Relaxed surfaces of Ba2Pd (Pnma)

Miller indices refer to the conventional cell with roughly a = 8.4 Å, b = 5.2 Å, c = 10.6 Å. A slab's termination, or an adsorbate's site, needn't be the most stable one. Unless it was free, the lattice is the bulk crystal's, which may come from another functional.

A (101) slab (16 Ba and 8 Pd atoms), relaxed in r2SCAN with the first 9 atoms held:
24
Lattice="5.1483 0 0 0 13.4923 0 0 0 28.1569" pbc="T T F"
Ba 3.861 1.286 11.583
Pd 1.287 4.812 11.62
Ba 3.861 5.415 13.642
Pd 3.861 8.681 13.662
Ba 1.287 12.206 13.699
Ba 1.287 2.586 14.457
Pd 3.861 0.538 14.761
Ba 1.287 7.904 15.581
Ba 3.861 10.75 16.259
Ba 1.287 8.646 7.51
Ba 1.287 0.49 8.009
Pd 3.861 8.092 9.317
Ba 3.861 5.025 9.469
Ba 3.861 10.969 10.385
Pd 1.287 12.932 10.774
Ba 1.287 7.918 11.532
Pd 1.287 4.933 16.789
Ba 3.861 2.913 17.506
Ba 1.287 13.224 17.738
Pd 1.287 10.038 18.096
Ba 3.861 6.685 18.538
Pd 3.861 0.54 19.589
Ba 3.861 10.978 20.262
Ba 1.287 1.77 21.101

A (010) slab (16 Ba and 8 Pd atoms), relaxed in r2SCAN with the first 12 atoms held:
24
Lattice="8.3451 0 0 0 10.602 0 0 0 23.5224" pbc="T T F"
Pd 1.999 0.889 10.474
Ba 5.319 0.908 10.474
Ba 1.146 4.393 10.474
Pd 6.171 4.412 10.474
Ba 4.136 6.966 10.474
Ba 8.309 8.937 10.474
Ba 0.036 1.665 13.048
Ba 4.209 3.636 13.048
Pd 2.174 6.19 13.048
Ba 7.199 6.209 13.048
Ba 3.026 9.694 13.048
Pd 6.346 9.713 13.048
Ba 7.49 6.623 7.376
Ba 3.317 9.28 7.376
Ba 8.225 1.398 7.806
Ba 4.052 3.903 7.806
Pd 2.041 6.471 8.372
Pd 6.214 9.432 8.372
Pd 2.131 1.17 15.151
Pd 6.304 4.131 15.151
Ba 4.293 6.699 15.716
Ba 0.12 9.204 15.716
Ba 5.028 1.322 16.146
Ba 0.855 3.979 16.146

A (100) slab (16 Ba and 8 Pd atoms), relaxed in r2SCAN with the first 10 atoms held:
24
Lattice="5.1483 0 0 0 10.602 0 0 0 31.3803" pbc="T T F"
Ba 3.861 3.636 12.073
Ba 3.861 9.694 13.255
Pd 3.861 6.19 14.107
Pd 1.287 0.889 14.283
Ba 1.287 4.393 15.135
Ba 3.861 1.665 16.245
Ba 1.287 8.937 16.318
Ba 3.861 6.209 17.427
Pd 3.861 9.713 18.28
Pd 1.287 4.412 18.455
Ba 1.287 0.607 6.214
Ba 3.861 3.893 8.105
Pd 3.861 0.778 8.158
Ba 3.861 8.376 8.566
Pd 1.287 4.181 10.168
Ba 1.287 1.001 10.253
Ba 1.287 6.768 11.936
Ba 1.287 0.947 19.264
Ba 1.287 7.393 20.49
Ba 3.861 3.776 20.575
Pd 1.287 2.008 22.075
Pd 3.861 6.331 22.251
Ba 3.861 0.081 22.704
Ba 1.287 4.797 23.678
